Relaxed crystal structures

As4S4 (P21/c), relaxed in r2SCAN+rVV10:
{"group": "P2_1/c", "cell": {"a": 6.6, "b": 13.575, "c": 9.747, "beta": 113.57}, "sites": [["As", "4e", 0.0673, 0.138, 0.4241], ["As", "4e", 0.1447, 0.0213, 0.8813], ["As", "4e", 0.1745, 0.6624, 0.4619], ["As", "4e", 0.3592, 0.6267, 0.1793], ["S", "4e", 0.0996, 0.226, 0.239], ["S", "4e", 0.1411, 0.5072, 0.8427], ["S", "4e", 0.4039, 0.0233, 0.7871], ["S", "4e", 0.4447, 0.711, 0.3932]]}
